Relaxed surfaces of NHfTi (P3m1)

Miller indices refer to the conventional cell with roughly a = 3.1 Å, c = 4.9 Å. A slab's termination, or an adsorbate's site, needn't be the most stable one. Unless it was free, the lattice is the bulk crystal's, which may come from another functional.

A (0001) slab (2 Hf, 2 N and 2 Ti atoms, net moment 1.6 μB), relaxed in r2SCAN with the first 3 atoms held:
6
Lattice="3.1218 0 0 -1.5609 2.7035 0 0 0 22.4097" pbc="T T F"
Ti 1.561 0.901 6.318
N 0 0 7.378
Hf 0 1.802 8.691
Ti 1.561 0.901 11.232
N 0 0 12.327
Hf 0 1.802 13.631

A (0001) slab with F added as an adsorbate (1 F, 8 Hf, 8 N and 8 Ti atoms, net moment 5.1 μB), relaxed in r2SCAN with the first 12 atoms held:
25
Lattice="6.2435 0 0 -3.1218 5.407 0 0 0 22.4097" pbc="T T F"
Ti 1.561 0.901 6.318
Ti 4.683 0.901 6.318
Ti 0 3.605 6.318
Ti 3.122 3.605 6.318
N 0 0 7.378
N 3.122 0 7.378
N -1.561 2.704 7.378
N 1.561 2.704 7.378
Hf 0 1.802 8.691
Hf 3.122 1.802 8.691
Hf -1.561 4.506 8.691
Hf 1.561 4.506 8.691
Ti 1.56 0.901 11.218
Ti 4.682 0.91 11.219
Ti -0.008 3.6 11.219
Ti 3.129 3.6 11.219
N 0.021 0.012 12.347
N 3.099 0.012 12.348
N 1.56 2.678 12.348
N 4.682 2.703 12.303
Hf -0.042 1.825 13.632
Hf 3.161 1.825 13.632
Hf -1.562 4.458 13.632
Hf 1.56 4.506 13.578
F 1.56 0.901 14.876

A (0001) slab with F added as an adsorbate (1 F, 8 Hf, 8 N and 8 Ti atoms, net moment 6.4 μB), relaxed in r2SCAN with the first 12 atoms held:
25
Lattice="6.2435 0 0 -3.1218 5.407 0 0 0 22.4097" pbc="T T F"
Ti 1.561 0.901 6.318
Ti 4.683 0.901 6.318
Ti 0 3.605 6.318
Ti 3.122 3.605 6.318
N 0 0 7.378
N 3.122 0 7.378
N -1.561 2.704 7.378
N 1.561 2.704 7.378
Hf 0 1.802 8.691
Hf 3.122 1.802 8.691
Hf -1.561 4.506 8.691
Hf 1.561 4.506 8.691
Ti 1.558 0.9 11.226
Ti 4.685 0.9 11.226
Ti 0 3.605 11.236
Ti 3.122 3.608 11.226
N 0 0 12.316
N -1.545 2.713 12.322
N 1.545 2.713 12.322
N 0 5.389 12.322
Hf 3.122 1.802 13.577
Hf 0 1.803 13.658
Hf -1.56 4.506 13.658
Hf 1.56 4.506 13.658
F 0 0 14.991
